Relaxed point defects in GaTi3O12Tl9 (Pm)

Each is one defect in a periodic cell, named by the atoms that it adds and removes. Nearby atoms may have rearranged, and its site needn't be the most stable one. Unless it was free, the lattice is the bulk crystal's, which may come from another functional.

One interstitial Ga atom (Ga5O48Ti12Tl36, charge +3), loosely relaxed in r2SCAN:
101
Lattice="0.0333 7.6465 -9.8726 0.0333 -7.6465 -9.8726 -12.8203 0 -0.0242" pbc="T T T"
Ga -11.725 0.009 -19.593
O -10.664 0.02 -18.046
Tl -8.095 0.021 -17.247
Tl -1.974 -0.012 -17.214
O -4.514 0.062 -16.785
Tl -11.402 -1.887 -16.63
Tl -11.382 1.902 -16.591
O -8.668 -1.934 -15.78
O -8.696 1.93 -15.746
Ti -4.956 -0.049 -15.075
O -5.337 -1.874 -14.782
O -6.922 0.025 -14.726
O -6.897 3.805 -14.647
O -6.873 -3.817 -14.515
Ti -7.386 -1.918 -14.528
Ti -7.412 1.928 -14.481
O -5.3 1.884 -14.42
O -3.398 0.216 -14.024
O -3.513 3.743 -13.949
O -3.726 -4.018 -13.723
Tl -1.27 -3.962 -13.585
Tl -0.954 -0.14 -13.354
Ga -3.575 1.974 -13.446
Tl -0.997 4.065 -13.338
Tl -10.673 -1.876 -12.951
Tl -10.678 1.886 -12.959
O -8.156 -1.85 -12.893
O -8.18 1.898 -12.861
Tl -4.25 -2.214 -12.304
Tl -4.198 5.706 -12.286
Tl -4.262 -5.793 -12.201
O -1.837 -2.033 -12.084
O -2.409 1.94 -11.991
O -1.86 5.927 -11.975
O -1.911 -5.74 -11.849
Tl -7.156 -0.016 -11.654
Tl -7.178 -3.824 -11.586
Tl -7.01 3.768 -11.591
O -10.456 0.068 -11.199
O -10.568 -3.703 -11.088
O -10.536 3.796 -11.13
O -0.774 0.081 -10.627
O -0.834 3.836 -10.511
Tl -4.027 0.356 -10.381
Ti -1.323 1.976 -10.397
Ti -1.292 -1.869 -10.349
Ti -1.283 5.773 -10.241
Ti -1.289 -5.695 -10.149
O -0.912 -3.763 -10.061
Tl -9.275 -5.806 -9.87
Ga -11.776 0.064 -9.863
Tl -9.203 5.839 -9.907
Tl -9.258 -1.787 -9.837
Tl -9.207 1.829 -9.843
Ti -11.733 3.815 -9.792
O -12.153 -5.651 -9.69
Ti -11.76 -3.748 -9.724
O -12.25 -1.825 -9.67
O -12.296 1.953 -9.651
O -12.216 5.676 -9.615
O -2.675 -1.6 -9.233
O -2.455 1.857 -9.049
O -2.584 5.667 -9.021
O -2.57 -5.717 -8.873
Tl -5.065 -5.733 -8.594
Tl -5.045 5.704 -8.516
Tl -5.179 -1.995 -8.312
O -10.665 0.067 -8.301
O -10.699 3.772 -8.263
O -10.754 -3.707 -8.195
Tl -5.332 2.045 -8.021
Tl -8.204 3.828 -7.391
Tl -8.179 -3.796 -7.346
Tl -2.119 -3.775 -7.3
Tl -8.182 -0.004 -7.325
Tl -1.935 -0.026 -7.334
Tl -2.031 3.821 -7.314
O -4.525 -3.938 -7.014
O -4.289 -0.071 -6.916
O -4.383 3.941 -6.947
Tl -11.47 -1.761 -6.752
Tl -11.485 1.884 -6.766
O -8.747 -1.855 -5.801
O -8.777 1.895 -5.844
O -5.607 1.866 -5.41
Ga -5.034 -3.768 -5.261
Ti -4.995 0.003 -5.239
Ga -5.003 3.783 -5.21
O -5.488 -1.884 -5.122
Ti -7.438 -1.909 -4.585
Ti -7.477 1.918 -4.631
O -6.942 0.005 -4.484
O -3.725 0.073 -3.977
Tl -1.236 0.124 -3.598
Tl -10.657 -1.853 -3.082
Tl -10.751 1.906 -3.044
O -8.229 1.967 -2.958
O -8.145 -2.039 -2.909
Tl -7.102 0.047 -1.782
O -10.533 -0.025 -1.243
O -0.852 0.024 -0.146

One interstitial Ga atom (Ga5O48Ti12Tl36, charge +1), loosely relaxed in r2SCAN:
101
Lattice="0.0333 7.6465 -9.8726 0.0333 -7.6465 -9.8726 -12.8203 0 -0.0242" pbc="T T T"
Ga -11.726 -0.01 -19.553
O -10.647 -0.022 -18.003
Tl -8.158 0.011 -17.18
Tl -1.872 -0.021 -17.123
O -4.292 -0.046 -16.84
Tl -11.424 -1.917 -16.577
Tl -11.505 1.865 -16.567
O -8.699 -1.913 -15.694
O -8.881 1.889 -15.668
O -5.792 1.862 -15.497
Ti -5.111 0.048 -15.233
O -5.518 -1.843 -15.053
Ti -7.535 1.909 -14.506
Ga -2.664 1.999 -14.485
O -6.888 -3.827 -14.446
Ti -7.421 -1.921 -14.44
O -6.991 0.02 -14.351
O -6.944 3.792 -14.433
O -3.825 0.425 -13.986
O -3.875 3.42 -13.884
O -3.834 -3.83 -13.662
Tl -1.401 -3.886 -13.483
Tl -0.843 -0.144 -13.208
Tl -0.789 3.993 -13.22
Tl -10.649 -1.96 -12.896
Tl -10.649 1.854 -12.893
O -8.187 -1.971 -12.772
O -8.223 1.94 -12.79
Tl -4.262 5.575 -12.378
Tl -4.291 -1.86 -12.333
Tl -4.316 -5.739 -12.244
O -1.975 1.917 -12.085
O -1.961 -1.973 -11.964
O -1.947 5.813 -11.952
O -1.992 -5.75 -11.837
Tl -4.366 1.911 -11.845
Tl -7.071 -3.836 -11.558
Tl -7.142 -0.013 -11.625
Tl -7.192 3.813 -11.567
O -10.456 -0.014 -11.122
O -10.525 3.826 -11.091
O -10.54 -3.802 -11.022
O -0.736 0.01 -10.455
Ti -1.279 1.92 -10.35
O -0.778 3.821 -10.438
Ti -1.297 -1.916 -10.254
O -0.847 -3.814 -10.166
Ti -1.286 5.739 -10.237
Ti -1.289 -5.73 -10.15
Tl -9.231 -5.823 -9.849
Tl -9.212 -1.816 -9.815
Ga -11.75 0.01 -9.754
Tl -9.211 1.798 -9.766
Tl -9.212 5.831 -9.811
Ti -11.743 -3.802 -9.665
Ti -11.712 3.81 -9.737
O -12.176 -5.701 -9.561
O -12.222 -1.902 -9.566
O -12.238 1.933 -9.591
O -12.204 5.677 -9.562
O -2.564 1.908 -9.132
O -2.563 -1.783 -9.02
O -2.545 5.632 -8.993
O -2.493 -5.738 -8.83
Tl -5.017 -1.917 -8.474
Tl -4.999 5.682 -8.456
Tl -5.044 -5.707 -8.439
Tl -5.11 1.93 -8.283
O -10.639 0.028 -8.208
O -10.668 3.786 -8.208
O -10.728 -3.786 -8.126
Tl -1.938 0.034 -7.371
Tl -8.199 -3.832 -7.326
Tl -8.105 -0.016 -7.281
Tl -8.11 3.812 -7.304
Tl -2.015 3.787 -7.311
Tl -1.996 -3.768 -7.206
O -4.383 -3.787 -7.056
O -4.353 3.842 -6.955
O -4.293 -0.04 -6.919
Tl -11.468 -1.815 -6.699
Tl -11.445 1.875 -6.707
O -8.739 -1.884 -5.808
O -8.736 1.877 -5.796
Ga -5.159 -3.87 -5.377
O -5.577 1.858 -5.277
O -5.558 -1.925 -5.195
Ti -5.016 -0.024 -5.246
Ga -5.031 3.819 -5.231
Ti -7.457 -1.925 -4.558
Ti -7.441 1.902 -4.562
O -6.945 -0.017 -4.464
O -3.748 -0.014 -3.982
Tl -1.291 0.069 -3.517
Tl -10.677 -1.795 -3.022
Tl -10.707 1.891 -3.02
O -8.228 -1.938 -2.893
O -8.195 1.935 -2.878
Tl -7.052 0 -1.722
O -10.516 -0.002 -1.192
O -0.821 -0.006 -0.279

One interstitial Ga atom (Ga5O48Ti12Tl36, charge +2, atomic moments summing to 0.6 μB), relaxed in r2SCAN:
101
Lattice="0.0333 7.6465 -9.8726 0.0333 -7.6465 -9.8726 -12.8203 0 -0.0242" pbc="T T T"
Ga -11.698 -0.02 -19.552
O -10.652 -0.047 -17.99
Tl -8.167 -0.007 -17.217
Tl -1.952 -0.046 -17.193
O -4.378 -0.081 -16.892
Tl -11.435 -1.926 -16.588
Tl -11.476 1.86 -16.566
O -8.711 -1.92 -15.701
O -8.867 1.886 -15.724
O -5.748 1.873 -15.458
Ti -5.09 0.056 -15.243
O -5.491 -1.834 -14.993
Ti -7.425 -1.918 -14.455
Ti -7.529 1.911 -14.549
O -6.976 3.809 -14.485
O -6.891 -3.824 -14.426
O -6.995 0.019 -14.406
O -3.726 0.379 -14.044
Ga -2.865 2.048 -13.923
O -3.955 3.526 -13.814
O -3.862 -3.852 -13.595
Tl -1.425 -3.928 -13.539
Tl -0.827 -0.279 -13.322
Tl -0.712 4.123 -13.348
Tl -10.649 -1.967 -12.89
Tl -10.657 1.842 -12.901
O -8.202 -1.953 -12.793
O -8.234 1.937 -12.841
Tl -4.265 -1.853 -12.3
Tl -4.204 5.6 -12.298
Tl -4.288 -5.751 -12.154
O -2.04 1.889 -12.191
O -1.909 -2.02 -12.007
O -1.843 5.857 -12.023
O -1.947 -5.758 -11.842
Tl -7.2 -0.014 -11.693
Tl -7.083 3.77 -11.663
Tl -7.06 -3.821 -11.569
O -10.399 0.007 -11.139
Tl -4.338 1.629 -11.07
O -10.482 3.78 -11.094
O -10.52 -3.782 -11.013
O -0.675 0.014 -10.604
O -0.723 3.798 -10.587
Ti -1.21 1.912 -10.478
Ti -1.26 -1.914 -10.288
Ti -1.24 5.73 -10.288
Ti -1.266 -5.732 -10.147
O -0.839 -3.81 -10.137
Tl -9.217 -5.81 -9.872
Tl -9.161 5.8 -9.864
Tl -9.182 -1.817 -9.817
Ga -11.714 0.012 -9.798
Tl -9.146 1.821 -9.801
Ti -11.69 3.792 -9.766
Ti -11.729 -3.796 -9.661
O -12.147 -5.699 -9.579
O -12.21 -1.882 -9.587
O -12.252 1.919 -9.602
O -12.186 5.649 -9.6
O -2.543 1.876 -9.317
O -2.533 -1.74 -9.062
O -2.536 5.584 -9.079
O -2.506 -5.738 -8.859
Tl -5.025 -1.867 -8.467
Tl -5.032 5.64 -8.482
Tl -5.074 -5.679 -8.443
O -10.638 0.029 -8.227
O -10.678 3.767 -8.218
O -10.738 -3.76 -8.115
Tl -5.322 1.963 -7.951
Tl -1.95 0.064 -7.427
Tl -2.014 3.757 -7.379
Tl -8.22 -3.794 -7.318
Tl -8.19 -0.007 -7.266
Tl -8.203 3.817 -7.299
Tl -2.057 -3.791 -7.218
O -4.421 -3.75 -7.058
O -4.276 -0.044 -6.875
O -4.33 3.866 -6.896
Tl -11.496 -1.791 -6.714
Tl -11.485 1.863 -6.73
O -8.787 -1.843 -5.757
O -8.79 1.883 -5.75
Ga -5.173 -3.843 -5.37
O -5.621 1.866 -5.352
O -5.574 -1.901 -5.17
Ti -5.026 -0.023 -5.208
Ga -5.033 3.848 -5.178
Ti -7.474 -1.904 -4.544
Ti -7.473 1.913 -4.549
O -6.95 0.004 -4.41
O -3.773 0.035 -3.939
Tl -1.296 0.126 -3.608
Tl -10.646 -1.786 -3.029
Tl -10.723 1.9 -3.02
O -8.204 -1.967 -2.859
O -8.207 1.959 -2.858
Tl -7.037 0.018 -1.718
O -10.493 -0.017 -1.192
O -0.807 -0.016 -0.227

One interstitial Ti atom (Ga4O48Ti13Tl36, charge +4), loosely relaxed in r2SCAN:
101
Lattice="0.0333 7.6465 -9.8726 0.0333 -7.6465 -9.8726 -12.8203 0 -0.0242" pbc="T T T"
Ga -11.765 -0.002 -19.499
O -0.899 0.021 -19.454
O -10.601 0.009 -18.011
Tl -8.145 -0.011 -17.281
Tl -1.538 -0.433 -16.868
Ti -3.735 2.134 -16.691
O -3.992 0.268 -16.559
Tl -11.232 -1.992 -16.546
Tl -11.374 1.825 -16.508
O -8.696 -1.903 -15.822
O -8.826 1.806 -15.752
O -5.551 -1.874 -15.27
O -5.609 1.806 -15.267
O -3.371 3.205 -15.229
Ti -5.066 -0.066 -15.003
O -6.97 3.787 -14.618
O -6.9 -3.835 -14.496
Ti -7.463 -1.957 -14.537
Ti -7.515 1.874 -14.548
O -6.963 -0.036 -14.339
O -3.81 -3.813 -13.676
O -3.984 -0.031 -13.596
Tl -1.391 -3.874 -13.185
Tl -1.309 -0.099 -13.118
Tl -1.019 3.89 -13.032
O -8.269 -1.988 -12.888
Tl -10.786 -1.913 -12.878
Tl -10.724 1.846 -12.941
O -8.242 1.968 -12.888
Tl -4.247 2.162 -12.498
Tl -4.378 -5.693 -12.312
Tl -4.407 -2.06 -12.105
O -2.019 1.911 -11.848
Tl -7.308 -3.854 -11.705
Tl -7.117 -0.013 -11.734
Tl -7.23 3.847 -11.666
O -2.007 5.938 -11.683
O -2.08 -2.035 -11.619
O -2.101 -5.712 -11.312
O -10.461 0.03 -11.209
O -10.589 3.868 -11.203
O -10.531 -3.852 -11.037
O -0.821 3.839 -10.295
O -0.765 0.021 -10.228
Ti -1.273 1.922 -10.16
Tl -9.315 -5.893 -9.985
Ti -1.284 -1.872 -10.002
Ti -1.308 5.728 -10.005
Tl -9.211 -1.767 -9.902
Tl -9.187 1.82 -9.878
Tl -9.254 5.817 -9.886
Ga -11.706 0.033 -9.8
Ti -11.691 3.833 -9.787
O -12.194 -5.702 -9.662
Ti -1.339 -5.677 -9.721
O -0.897 -3.784 -9.666
O -12.118 -1.902 -9.68
Ti -11.707 -3.8 -9.638
O -12.16 1.961 -9.628
O -12.192 5.71 -9.596
Tl -5.833 -5.915 -9.263
O -2.443 1.932 -8.82
O -2.482 5.529 -8.672
Tl -4.862 -1.768 -8.555
O -2.417 -1.708 -8.612
Tl -4.893 1.958 -8.505
O -10.506 0.051 -8.326
O -10.545 3.847 -8.333
Tl -4.912 5.695 -8.294
O -2.427 -5.551 -8.095
O -10.72 -3.828 -8.121
O -5.013 -4.292 -7.462
Tl -8.225 -3.891 -7.511
Tl -7.892 0.021 -7.496
Tl -7.946 3.83 -7.494
Tl -1.85 0.193 -7.061
Tl -1.987 3.688 -7.009
O -4.372 3.767 -6.97
Tl -1.381 -3.287 -6.875
O -4.266 0.086 -6.913
Tl -11.235 1.917 -6.767
Tl -11.184 -1.669 -6.682
O -8.694 -1.89 -6.068
O -8.613 1.898 -6.052
Ga -5.273 -3.819 -5.571
O -5.485 -1.969 -5.352
Ti -4.973 -0.002 -5.265
Ga -5.024 3.793 -5.241
O -5.515 1.855 -5.142
Ti -7.49 -1.933 -4.753
O -6.936 -0.063 -4.654
Ti -7.449 1.889 -4.698
O -3.727 -0.03 -3.954
Tl -1.282 0.18 -3.223
O -8.322 -1.953 -3.137
Tl -10.865 1.925 -3.056
O -8.315 1.855 -3.087
Tl -10.819 -1.815 -3.049
Tl -4.316 -1.818 -2.357
Tl -7.27 -0.069 -1.971
O -10.661 -0.01 -1.237

One interstitial Tl atom (Ga4O48Ti12Tl37, charge +3), loosely relaxed in r2SCAN:
101
Lattice="0.0333 7.6465 -9.8726 0.0333 -7.6465 -9.8726 -12.8203 0 -0.0242" pbc="T T T"
Ga -11.676 0 -19.612
O -10.582 0 -18.077
Tl -8.045 0 -17.302
Tl -1.882 -0.003 -17.132
O -4.324 -0.001 -16.744
Tl -11.357 -1.857 -16.605
Tl -11.358 1.859 -16.604
O -8.707 -1.951 -15.862
O -8.707 1.951 -15.862
Ti -5.013 0 -15.087
O -5.494 -1.891 -14.925
O -5.495 1.889 -14.928
Ti -7.475 -1.934 -14.555
O -7.024 -0.001 -14.564
Ti -7.476 1.934 -14.556
O -6.946 -3.851 -14.505
O -6.945 3.849 -14.504
O -3.696 0 -13.811
O -3.853 -3.843 -13.649
O -3.853 3.842 -13.647
Tl -1.325 -3.969 -13.537
Tl -1.323 3.97 -13.542
Tl -1.123 -0.001 -13.446
Tl -10.765 -1.892 -12.93
O -8.273 -1.927 -12.919
Tl -10.765 1.872 -12.929
O -8.273 1.922 -12.919
Tl -4.188 -1.975 -12.427
Tl -4.187 1.975 -12.423
Tl -4.297 -5.753 -12.1
O -1.877 -2.005 -12.054
O -1.873 2.007 -12.056
Tl -4.293 5.752 -12.097
O -1.948 -5.75 -11.832
Tl -7.182 0 -11.826
O -1.942 5.747 -11.835
Tl -7.114 -3.793 -11.691
Tl -7.119 3.79 -11.689
O -10.375 -0.004 -11.174
O -10.516 -3.737 -11.083
O -10.517 3.738 -11.085
O -0.652 -0.001 -10.573
Ti -1.205 1.89 -10.35
Ti -1.208 -1.89 -10.349
Ti -1.255 -5.726 -10.148
O -0.848 -3.787 -10.113
Tl -4.081 0.001 -10.077
O -0.847 3.787 -10.11
Ti -1.254 5.726 -10.149
Tl -9.199 -5.813 -9.905
Tl -9.136 -1.835 -9.936
Tl -9.14 1.834 -9.931
Tl -9.199 5.814 -9.901
Ga -11.671 -0.002 -9.809
O -12.121 -5.68 -9.67
Ti -11.696 -3.787 -9.71
Ti -11.695 3.787 -9.711
O -12.12 5.68 -9.67
O -12.169 -1.887 -9.619
O -12.165 1.885 -9.624
O -2.562 -1.602 -9.188
O -2.56 1.603 -9.189
O -2.503 5.72 -8.854
O -2.499 -5.72 -8.849
Tl -4.995 -5.74 -8.438
Tl -5 5.74 -8.441
O -10.677 -3.78 -8.183
O -10.576 0.001 -8.236
O -10.673 3.778 -8.185
Tl -5.268 -1.97 -7.973
Tl -5.266 1.962 -7.969
Tl -8.187 -3.779 -7.418
Tl -8.206 -0.003 -7.401
Tl -8.182 3.776 -7.416
Tl -2.003 -3.749 -7.333
Tl -1.81 0 -7.252
Tl -2.003 3.753 -7.334
O -4.407 -3.841 -6.939
O -4.41 3.836 -6.941
O -4.149 -0.002 -6.807
Tl -11.426 -1.832 -6.722
Tl -11.425 1.835 -6.722
O -8.786 -1.816 -5.852
O -8.784 1.814 -5.853
O -5.62 -1.863 -5.367
O -5.619 1.861 -5.366
Ga -5.085 -3.823 -5.207
Ti -5.013 -0.002 -5.187
Ga -5.086 3.821 -5.208
Ti -7.507 -1.89 -4.612
Ti -7.506 1.888 -4.612
O -6.939 -0.001 -4.403
O -3.826 -0.002 -3.858
Tl -1.296 0 -3.463
Tl -10.767 -1.902 -3.026
Tl -10.765 1.886 -3.029
O -8.255 -1.985 -2.938
O -8.255 1.982 -2.938
Tl -7.144 -0.002 -1.781
O -10.484 0.001 -1.266
O -0.804 0 -0.205

One interstitial Tl atom (Ga4O48Ti12Tl37, charge +1), relaxed in r2SCAN:
101
Lattice="0.0333 7.6465 -9.8726 0.0333 -7.6465 -9.8726 -12.8203 0 -0.0242" pbc="T T T"
Ga -11.705 -0.012 -19.562
O -10.635 -0.009 -18.005
Tl -1.792 -0.198 -17.329
Tl -8.134 -0.003 -17.166
O -4.226 0.012 -16.766
Tl -11.398 -1.921 -16.554
Tl -11.432 1.865 -16.571
O -8.763 -1.927 -15.69
O -8.771 1.891 -15.668
O -5.616 -1.909 -15.203
O -5.603 1.864 -15.189
Tl -2.668 2.009 -15.2
Ti -5.078 -0.053 -15.149
Ti -7.474 -1.947 -14.451
Ti -7.454 1.906 -14.452
O -6.917 -3.844 -14.396
O -6.935 3.829 -14.42
O -6.985 -0.024 -14.348
O -3.827 0.016 -13.858
O -3.824 -3.849 -13.751
O -3.831 3.752 -13.76
Tl -1.389 -3.883 -13.536
Tl -1.052 -0.092 -13.245
Tl -1.076 3.959 -13.231
Tl -10.687 -1.911 -12.887
Tl -10.649 1.855 -12.899
O -8.224 -1.964 -12.773
O -8.189 1.936 -12.768
Tl -4.316 -5.729 -12.303
Tl -4.307 -1.966 -12.293
Tl -4.289 5.707 -12.324
Tl -4.312 1.94 -12.15
O -1.948 -1.973 -11.977
O -1.959 1.904 -11.996
O -1.975 -5.757 -11.871
O -1.951 5.837 -11.946
Tl -7.118 -3.838 -11.571
Tl -7.062 -0.024 -11.629
Tl -7.136 3.829 -11.574
O -10.446 0.011 -11.106
O -10.507 3.803 -11.07
O -10.515 -3.789 -11.038
O -0.728 0.007 -10.4
O -0.774 3.821 -10.402
Ti -1.276 -1.895 -10.282
Ti -1.272 1.916 -10.294
Ti -1.275 5.719 -10.25
Ti -1.27 -5.729 -10.188
O -0.835 -3.806 -10.176
Tl -9.21 -5.83 -9.854
Tl -9.189 -1.805 -9.837
Tl -9.176 1.803 -9.819
Tl -9.193 5.824 -9.829
Ti -11.715 -3.803 -9.685
Ga -11.733 0.01 -9.735
Ti -11.701 3.807 -9.721
O -12.155 -5.701 -9.619
O -12.199 -1.909 -9.581
O -12.221 1.933 -9.558
O -12.19 5.681 -9.573
O -2.57 -1.795 -9.055
O -2.536 1.909 -9.041
O -2.567 5.629 -9.026
O -2.464 -5.726 -8.858
Tl -4.948 -5.708 -8.404
Tl -5.047 -1.967 -8.386
Tl -5.074 1.927 -8.421
Tl -5.056 5.708 -8.397
O -10.628 0.018 -8.189
O -10.665 3.801 -8.188
O -10.705 -3.805 -8.143
Tl -1.85 -3.57 -7.461
Tl -1.956 0.066 -7.362
Tl -8.17 -3.827 -7.313
Tl -8.12 0.002 -7.296
Tl -8.126 3.799 -7.319
Tl -2.043 3.768 -7.298
O -4.312 0 -6.973
O -4.381 3.806 -7.012
O -4.253 -3.871 -6.919
Tl -11.43 -1.813 -6.684
Tl -11.45 1.875 -6.711
O -8.796 -1.872 -5.804
O -8.78 1.878 -5.801
Ga -5.125 -3.769 -5.27
O -5.645 -1.873 -5.341
Ti -5.051 0.006 -5.303
O -5.639 1.864 -5.327
Ga -5.07 3.791 -5.284
Ti -7.504 -1.901 -4.569
Ti -7.491 1.901 -4.56
O -6.964 -0.007 -4.436
O -3.763 0.003 -4.059
Tl -1.297 0.068 -3.576
Tl -10.717 -1.852 -3.008
Tl -10.738 1.877 -3.006
O -8.258 -1.938 -2.896
O -8.255 1.925 -2.885
Tl -7.079 0.002 -1.731
O -10.503 -0.021 -1.201
O -0.816 -0.013 -0.261

One interstitial Tl atom (Ga4O48Ti12Tl37, charge +2, atomic moments summing to 0.8 μB), relaxed in r2SCAN:
101
Lattice="0.0333 7.6465 -9.8726 0.0333 -7.6465 -9.8726 -12.8203 0 -0.0242" pbc="T T T"
Ga -11.682 0 -19.601
O -10.587 0 -18.06
Tl -8.057 0 -17.245
Tl -1.89 -0.002 -17.15
O -4.307 -0.001 -16.782
Tl -11.382 -1.857 -16.598
Tl -11.385 1.859 -16.598
O -8.711 -1.93 -15.788
O -8.712 1.93 -15.787
Ti -4.998 -0.001 -15.114
O -5.504 -1.892 -15.005
O -5.504 1.89 -15.006
O -6.92 -3.849 -14.471
Ti -7.45 -1.932 -14.512
O -6.982 -0.001 -14.482
Ti -7.45 1.931 -14.512
O -6.92 3.847 -14.472
O -3.697 -0.001 -13.849
O -3.812 -3.89 -13.717
O -3.813 3.888 -13.717
Tl -1.32 -3.924 -13.499
Tl -1.32 3.923 -13.502
Tl -1.18 0 -13.409
Tl -10.723 -1.895 -12.927
O -8.232 -1.934 -12.862
Tl -10.722 1.876 -12.927
O -8.231 1.929 -12.862
Tl -4.261 -2.021 -12.44
Tl -4.26 2.02 -12.439
Tl -4.296 -5.762 -12.202
Tl -4.295 5.76 -12.2
O -1.93 -1.973 -11.993
O -1.928 1.974 -11.994
O -1.959 -5.764 -11.855
O -1.956 5.761 -11.857
Tl -7.118 -0.001 -11.766
Tl -7.12 -3.821 -11.641
Tl -7.121 3.819 -11.639
O -10.396 -0.002 -11.171
O -10.498 -3.79 -11.086
O -10.497 3.79 -11.086
O -0.692 -0.001 -10.468
Ti -1.213 -1.912 -10.31
Ti -1.212 1.912 -10.31
Ti -1.263 -5.733 -10.17
O -0.822 -3.81 -10.164
O -0.821 3.81 -10.163
Ti -1.262 5.732 -10.171
Tl -3.997 0 -10.034
Tl -9.189 -5.836 -9.887
Tl -9.155 -1.825 -9.913
Tl -9.156 1.824 -9.91
Tl -9.189 5.836 -9.886
Ga -11.69 -0.001 -9.805
Ti -11.687 -3.811 -9.722
O -12.143 -1.912 -9.651
O -12.142 1.911 -9.653
Ti -11.686 3.81 -9.723
O -12.132 -5.697 -9.646
O -12.131 5.696 -9.645
O -2.507 -1.708 -9.073
O -2.506 1.708 -9.073
O -2.504 -5.722 -8.876
O -2.506 5.721 -8.879
Tl -4.992 -5.747 -8.454
Tl -4.994 5.744 -8.455
O -10.685 -3.797 -8.179
O -10.616 0 -8.231
O -10.682 3.795 -8.18
Tl -5.312 -2.045 -8.061
Tl -5.311 2.041 -8.058
Tl -8.209 -3.805 -7.381
Tl -8.21 -0.002 -7.366
Tl -8.207 3.804 -7.382
Tl -2.008 -3.759 -7.312
Tl -2.008 3.76 -7.313
Tl -1.857 0.001 -7.211
O -4.376 -3.871 -6.966
O -4.376 3.868 -6.966
O -4.218 -0.001 -6.915
Tl -11.448 -1.842 -6.732
Tl -11.446 1.845 -6.732
O -8.803 -1.854 -5.831
O -8.801 1.854 -5.833
O -5.637 -1.868 -5.416
O -5.636 1.865 -5.415
Ti -5.03 -0.002 -5.273
Ga -5.069 -3.819 -5.245
Ga -5.069 3.817 -5.245
Ti -7.501 -1.898 -4.613
Ti -7.5 1.896 -4.613
O -6.94 -0.001 -4.436
O -3.803 -0.002 -3.976
Tl -1.286 -0.001 -3.478
Tl -10.745 -1.89 -3.033
Tl -10.746 1.875 -3.034
O -8.25 -1.965 -2.938
O -8.251 1.962 -2.939
Tl -7.125 -0.001 -1.782
O -10.49 0 -1.255
O -0.806 -0.001 -0.235

O in place of one Ga atom (Ga3O49Ti12Tl36, charge +1), loosely relaxed in r2SCAN:
100
Lattice="0.0333 7.6465 -9.8726 0.0333 -7.6465 -9.8726 -12.8203 0 -0.0242" pbc="T T T"
Ga -11.71 -0.005 -19.593
O -10.588 -0.009 -18.066
Tl -8.041 -0.087 -17.216
Tl -1.813 -0.056 -17.089
O -4.177 -0.179 -16.729
Tl -11.373 -1.903 -16.598
Tl -11.268 1.86 -16.565
O -8.767 1.817 -15.844
O -8.861 -1.963 -15.74
O -5.805 1.612 -15.466
O -5.787 -1.972 -15.326
Ti -5.153 -0.141 -15.159
Ti -7.474 1.95 -14.598
Ti -7.613 -1.962 -14.456
O -7.197 3.82 -14.505
O -7.007 -3.841 -14.266
O -7.055 -0.122 -14.266
O -4.005 -0.099 -13.736
O -3.985 -3.77 -13.647
Tl -1.54 -3.83 -13.348
Tl -1.413 -0.084 -13.296
Tl -0.944 3.851 -13.124
Tl -10.866 -1.903 -12.858
Tl -10.673 1.79 -12.929
O -8.245 1.859 -12.872
O -8.437 -1.973 -12.794
Tl -4.36 1.992 -12.467
Tl -4.45 -5.718 -12.155
Tl -4.466 -1.986 -12.156
O -2.062 1.896 -11.909
O -2.02 5.771 -11.873
O -2.117 -5.729 -11.786
O -2.19 -1.934 -11.755
Tl -7.212 -0.029 -11.78
Tl -7.253 3.825 -11.724
Tl -7.297 -3.832 -11.645
O -10.534 -3.811 -11.105
O -10.483 -0.005 -11.124
O -10.538 3.802 -11.137
O -0.791 3.817 -10.352
O -0.8 -0.002 -10.251
O -0.838 -3.819 -10.178
Ti -1.295 1.913 -10.225
Ti -1.276 5.73 -10.192
Ti -1.296 -5.737 -10.145
Ti -1.298 -1.914 -10.138
Tl -9.182 1.808 -9.87
Tl -9.205 5.809 -9.858
Tl -9.204 -5.85 -9.822
Tl -9.2 -1.799 -9.842
Ti -11.693 3.808 -9.76
Ti -11.695 -3.819 -9.724
Ga -11.752 0.007 -9.738
O -12.161 -5.707 -9.642
O -12.178 -1.927 -9.635
O -12.199 1.931 -9.61
O -12.175 5.691 -9.612
O -2.471 1.963 -8.897
O -2.455 5.669 -8.856
O -2.418 -5.73 -8.759
O -2.38 -1.911 -8.717
Tl -4.939 1.982 -8.424
Tl -4.924 5.638 -8.396
O -10.636 -3.805 -8.223
O -10.602 -0.001 -8.221
O -10.625 3.801 -8.246
Tl -4.956 -5.833 -8.143
Tl -4.855 -1.924 -8.024
Tl -7.973 -3.815 -7.362
Tl -8.029 0.049 -7.353
Tl -8.107 3.795 -7.368
Tl -1.496 -3.814 -7.286
Tl -1.849 0.091 -7.195
Tl -1.954 3.81 -7.167
O -4.227 0.14 -6.907
O -4.284 3.808 -6.921
Tl -11.301 -1.841 -6.702
Tl -11.37 1.877 -6.717
O -3.895 -3.865 -6.641
O -8.801 -1.793 -5.938
O -8.844 1.884 -5.848
O -5.839 -1.632 -5.628
O -5.772 1.947 -5.425
O -3.961 -3.926 -5.275
Ti -5.148 0.113 -5.288
Ga -5.157 3.823 -5.26
O -3.097 -3.033 -4.688
Ti -7.497 -1.952 -4.708
Ti -7.604 1.916 -4.554
O -7.007 0.086 -4.328
O -3.957 0.065 -3.923
Tl -1.409 0.047 -3.46
Tl -10.699 -1.809 -3.055
O -8.279 -1.881 -2.989
Tl -10.876 1.879 -2.975
O -8.442 1.945 -2.901
Tl -4.346 -2.007 -2.63
Tl -7.226 -0.017 -1.831
O -10.507 -0.003 -1.232
O -0.824 -0.004 -0.305
